Relaxed structures from a DFT study of CH2C(O)CHC(C)O adsorbed on Co(0001)

They can include metastable forms and reference structures, such as a clean host or a free molecule. Learned potentials proposed many of the starting structures, and made any amorphous part.

A slab (C5Co64H3O2, net moment 102.2 μB), relaxed in rev-vdW-DF2 with the first 32 atoms held:
74
Lattice="9.913 0 0 -4.9565 8.5849 0 0 0 22.5" pbc="T T F"
Co 0 1.431 6
Co 2.478 1.431 6
Co 4.957 1.431 6
Co 7.435 1.431 6
Co -1.239 3.577 6
Co 1.239 3.577 6
Co 3.717 3.577 6
Co 6.196 3.577 6
Co -2.478 5.723 6
Co 0 5.723 6
Co 2.478 5.723 6
Co 4.957 5.723 6
Co -3.717 7.87 6
Co -1.239 7.87 6
Co 1.239 7.87 6
Co 3.717 7.87 6
Co 1.239 0.715 8.001
Co 3.717 0.715 8.001
Co 6.196 0.715 8.001
Co 8.674 0.715 8.001
Co 0 2.862 8.001
Co 2.478 2.862 8.001
Co 4.957 2.862 8.001
Co 7.435 2.862 8.001
Co -1.239 5.008 8.001
Co 1.239 5.008 8.001
Co 3.717 5.008 8.001
Co 6.196 5.008 8.001
Co -2.478 7.154 8.001
Co 0 7.154 8.001
Co 2.478 7.154 8.001
Co 4.957 7.154 8.001
Co 0.014 1.417 10.033
Co 2.468 1.422 10.044
Co 4.951 1.426 10.031
Co 7.416 1.415 9.996
Co -1.237 3.58 10.034
Co 1.243 3.58 10.026
Co 3.716 3.571 10.021
Co 6.197 3.579 10.029
Co 2.485 5.738 10.04
Co 4.969 5.711 10.028
Co -1.22 7.866 10.012
Co 3.725 7.854 10.031
Co -2.474 5.72 10.052
Co -0.005 5.717 10.055
Co -3.708 7.882 10.052
Co 1.252 7.856 10.06
Co 7.427 2.803 11.929
Co 0.003 2.871 11.948
Co 3.715 0.722 11.97
Co 6.172 0.723 11.971
Co 8.632 0.77 11.957
Co 4.943 2.848 11.956
Co 2.478 2.881 11.961
Co 6.206 4.93 12.014
Co 1.253 5.024 11.968
Co 3.715 4.977 11.951
Co 5.013 7.1 12.007
Co -2.407 7.204 11.963
Co 0.015 7.164 12.004
Co 1.225 0.784 12.094
Co -1.219 4.951 12.055
Co 2.483 7.138 12.106
C 3.771 7.953 13.185
O -2.455 5.13 13.659
C -2.773 6.439 13.87
C -1.717 7.405 13.945
C 5.06 7.961 13.877
O 0.801 0.499 13.971
C 5.694 6.669 13.992
H -0.736 6.979 14.209
H 5.113 5.823 14.371
H -1.945 8.367 14.41

A slab (C5Co64H3O2, net moment 102.3 μB), relaxed in rev-vdW-DF2 with the first 32 atoms held:
74
Lattice="9.913 0 0 -4.9565 8.5849 0 0 0 22.5" pbc="T T F"
Co 0 1.431 6
Co 2.478 1.431 6
Co 4.957 1.431 6
Co 7.435 1.431 6
Co -1.239 3.577 6
Co 1.239 3.577 6
Co 3.717 3.577 6
Co 6.196 3.577 6
Co -2.478 5.723 6
Co 0 5.723 6
Co 2.478 5.723 6
Co 4.957 5.723 6
Co -3.717 7.87 6
Co -1.239 7.87 6
Co 1.239 7.87 6
Co 3.717 7.87 6
Co 1.239 0.715 8.001
Co 3.717 0.715 8.001
Co 6.196 0.715 8.001
Co 8.674 0.715 8.001
Co 0 2.862 8.001
Co 2.478 2.862 8.001
Co 4.957 2.862 8.001
Co 7.435 2.862 8.001
Co -1.239 5.008 8.001
Co 1.239 5.008 8.001
Co 3.717 5.008 8.001
Co 6.196 5.008 8.001
Co -2.478 7.154 8.001
Co 0 7.154 8.001
Co 2.478 7.154 8.001
Co 4.957 7.154 8.001
Co -0.005 1.429 10.025
Co 2.467 1.442 10.034
Co 4.962 1.42 10.045
Co 1.233 3.558 9.998
Co 3.698 3.564 10.048
Co 6.19 3.571 10.027
Co -2.465 5.717 10.043
Co -0.026 5.743 10.04
Co 4.973 5.727 10.031
Co 2.515 5.75 9.959
Co -3.71 7.871 10.025
Co 3.729 7.89 10.021
Co 7.425 1.417 10.056
Co -1.236 3.587 10.05
Co -1.224 7.871 10.057
Co 1.237 7.854 10.094
Co 1.322 5.047 11.825
Co 3.777 4.973 11.948
Co 1.238 0.713 11.961
Co 8.68 0.721 12.011
Co 3.658 0.76 11.957
Co -0.043 2.838 12.024
Co 4.942 2.861 11.972
Co 7.421 2.856 11.957
Co 6.205 4.994 11.963
Co 2.613 7.104 12
Co -2.509 7.168 11.952
Co 4.992 7.158 11.981
Co 6.145 0.73 12.055
Co 2.45 2.873 12.116
Co -1.273 4.996 12.078
Co -0.101 7.185 12.155
C 1.101 3.725 13.174
C 0.861 5.054 13.745
O 0.94 8.109 13.693
O -0.385 5.569 13.753
C 3.356 8.009 13.812
C 2.014 5.915 13.929
C 2.049 7.364 13.881
H 8.302 0.501 14.084
H 2.933 5.422 14.268
H 4.185 7.474 14.297

A slab (C5Co64H3O2, net moment 102.1 μB), relaxed in rev-vdW-DF2 with the first 32 atoms held:
74
Lattice="9.913 0 0 -4.9565 8.5849 0 0 0 22.5" pbc="T T F"
Co 0 1.431 6
Co 2.478 1.431 6
Co 4.957 1.431 6
Co 7.435 1.431 6
Co -1.239 3.577 6
Co 1.239 3.577 6
Co 3.717 3.577 6
Co 6.196 3.577 6
Co -2.478 5.723 6
Co 0 5.723 6
Co 2.478 5.723 6
Co 4.957 5.723 6
Co -3.717 7.87 6
Co -1.239 7.87 6
Co 1.239 7.87 6
Co 3.717 7.87 6
Co 1.239 0.715 8.001
Co 3.717 0.715 8.001
Co 6.196 0.715 8.001
Co 8.674 0.715 8.001
Co 0 2.862 8.001
Co 2.478 2.862 8.001
Co 4.957 2.862 8.001
Co 7.435 2.862 8.001
Co -1.239 5.008 8.001
Co 1.239 5.008 8.001
Co 3.717 5.008 8.001
Co 6.196 5.008 8.001
Co -2.478 7.154 8.001
Co 0 7.154 8.001
Co 2.478 7.154 8.001
Co 4.957 7.154 8.001
Co 0.006 1.423 10.034
Co 2.459 1.406 10.032
Co 4.976 1.429 10.045
Co 7.426 1.438 10.039
Co -1.244 3.574 10.024
Co 1.239 3.569 10.034
Co 3.715 3.553 10.032
Co -0.001 5.728 10.025
Co 2.48 5.711 10.011
Co 4.963 5.702 10.029
Co -3.717 7.88 10.044
Co -1.229 7.869 10.034
Co 1.242 7.872 10.044
Co 3.712 7.885 9.983
Co 6.191 3.585 10.052
Co -2.49 5.727 10.061
Co 8.666 0.703 11.943
Co 2.53 7.109 11.927
Co 3.726 0.8 11.957
Co -0.015 2.869 11.957
Co 2.46 2.853 11.973
Co 4.965 2.879 12.002
Co 7.434 2.88 11.976
Co -1.216 4.983 11.959
Co 1.254 4.992 11.953
Co 3.708 4.976 11.958
Co 0.083 7.141 12.012
Co 4.892 7.084 11.953
Co -2.396 7.158 12.045
Co 1.168 0.735 12.083
Co 6.241 0.693 12.052
Co 6.204 5.035 12.135
C 6.125 6.552 13.234
O 0.508 8.325 13.687
C 4.175 0.119 13.883
C 3.864 1.521 13.923
C -3.14 7.677 13.896
O 1.193 0.26 13.956
C -1.708 7.573 14.022
H 4.722 2.16 14.192
H 2.914 1.813 14.379
H -1.271 6.648 14.409

A slab (C5Co64H3O2, net moment 102.6 μB), relaxed in rev-vdW-DF2 with the first 32 atoms held:
74
Lattice="9.913 0 0 -4.9565 8.5849 0 0 0 22.5" pbc="T T F"
Co 0 1.431 6
Co 2.478 1.431 6
Co 4.957 1.431 6
Co 7.435 1.431 6
Co -1.239 3.577 6
Co 1.239 3.577 6
Co 3.717 3.577 6
Co 6.196 3.577 6
Co -2.478 5.723 6
Co 0 5.723 6
Co 2.478 5.723 6
Co 4.957 5.723 6
Co -3.717 7.87 6
Co -1.239 7.87 6
Co 1.239 7.87 6
Co 3.717 7.87 6
Co 1.239 0.715 8.001
Co 3.717 0.715 8.001
Co 6.196 0.715 8.001
Co 8.674 0.715 8.001
Co 0 2.862 8.001
Co 2.478 2.862 8.001
Co 4.957 2.862 8.001
Co 7.435 2.862 8.001
Co -1.239 5.008 8.001
Co 1.239 5.008 8.001
Co 3.717 5.008 8.001
Co 6.196 5.008 8.001
Co -2.478 7.154 8.001
Co 0 7.154 8.001
Co 2.478 7.154 8.001
Co 4.957 7.154 8.001
Co -0.001 1.417 10.039
Co 2.485 1.429 10.02
Co 4.958 1.42 10.019
Co 7.434 1.425 10.035
Co -1.24 3.56 10.012
Co 1.243 3.571 10.021
Co 3.733 3.585 10.031
Co 6.203 3.582 10.049
Co 0.006 5.721 10.019
Co -3.708 7.856 10.019
Co -1.234 7.853 10.044
Co 1.245 7.855 10.042
Co 3.708 7.859 10.037
Co -2.481 5.708 10.053
Co 2.497 5.713 10.054
Co 4.972 5.732 10.097
Co 1.238 4.994 11.949
Co 3.721 0.713 11.959
Co 6.18 0.715 11.959
Co 8.651 0.742 11.993
Co 1.267 0.759 11.959
Co 4.962 2.803 11.951
Co 7.446 2.84 11.966
Co 0.002 2.861 11.959
Co 2.481 2.867 11.953
Co -1.17 4.958 11.991
Co 3.717 4.955 12.035
Co 0.013 7.144 11.969
Co -2.485 7.206 12.03
Co 2.466 7.153 12.014
Co 4.962 7.311 12.039
Co 6.18 4.93 12.154
C -2.325 5.684 13.156
O 4.81 5.332 13.668
C 3.637 7.458 13.795
C 4.854 6.666 13.902
H 2.702 6.89 14.025
C -3.803 7.33 14.128
C -2.541 6.567 14.317
H 3.659 8.424 14.317
H -3.839 8.305 14.627
O -1.728 6.789 15.214

A slab (C5Co64H3O2, net moment 102.5 μB), relaxed in rev-vdW-DF2 with the first 32 atoms held:
74
Lattice="9.913 0 0 -4.9565 8.5849 0 0 0 22.5" pbc="T T F"
Co 0 1.431 6
Co 2.478 1.431 6
Co 4.957 1.431 6
Co 7.435 1.431 6
Co -1.239 3.577 6
Co 1.239 3.577 6
Co 3.717 3.577 6
Co 6.196 3.577 6
Co -2.478 5.723 6
Co 0 5.723 6
Co 2.478 5.723 6
Co 4.957 5.723 6
Co -3.717 7.87 6
Co -1.239 7.87 6
Co 1.239 7.87 6
Co 3.717 7.87 6
Co 1.239 0.715 8.001
Co 3.717 0.715 8.001
Co 6.196 0.715 8.001
Co 8.674 0.715 8.001
Co 0 2.862 8.001
Co 2.478 2.862 8.001
Co 4.957 2.862 8.001
Co 7.435 2.862 8.001
Co -1.239 5.008 8.001
Co 1.239 5.008 8.001
Co 3.717 5.008 8.001
Co 6.196 5.008 8.001
Co -2.478 7.154 8.001
Co 0 7.154 8.001
Co 2.478 7.154 8.001
Co 4.957 7.154 8.001
Co 2.477 1.39 10.04
Co 4.951 1.421 10.049
Co -1.26 3.57 10.023
Co 1.201 3.591 9.957
Co 3.739 3.574 9.998
Co 6.201 3.568 10.028
Co -2.482 5.723 10.025
Co -0.011 5.73 10.031
Co 2.501 5.708 10.048
Co 4.954 5.702 10.031
Co -1.237 7.877 10.043
Co 1.249 7.86 10.027
Co 3.726 7.875 10.043
Co 0.02 1.431 10.098
Co 7.454 1.425 10.057
Co -3.723 7.875 10.057
Co 2.404 2.904 11.823
Co 1.241 5.071 11.947
Co 6.211 0.701 11.957
Co 5.001 2.826 12.023
Co 7.428 2.861 12.013
Co -0.019 3.002 12.002
Co -1.261 5.031 11.979
Co 6.197 5.004 11.96
Co -2.472 7.116 11.952
Co 2.49 7.138 11.973
Co 4.949 7.074 11.953
Co 0.01 7.164 11.964
Co 3.748 0.687 12.075
Co 8.687 0.662 12.053
Co 3.725 4.967 12.117
Co 1.263 0.605 12.165
C 3.66 3.37 13.174
O -0.061 1.046 13.694
O 2.797 1.165 13.746
C 2.623 2.503 13.742
C -1.181 3.189 13.813
C 0.031 2.38 13.882
C 1.303 3.072 13.934
H 7.804 2.641 14.085
H 1.272 4.113 14.278
H -1.131 4.174 14.3
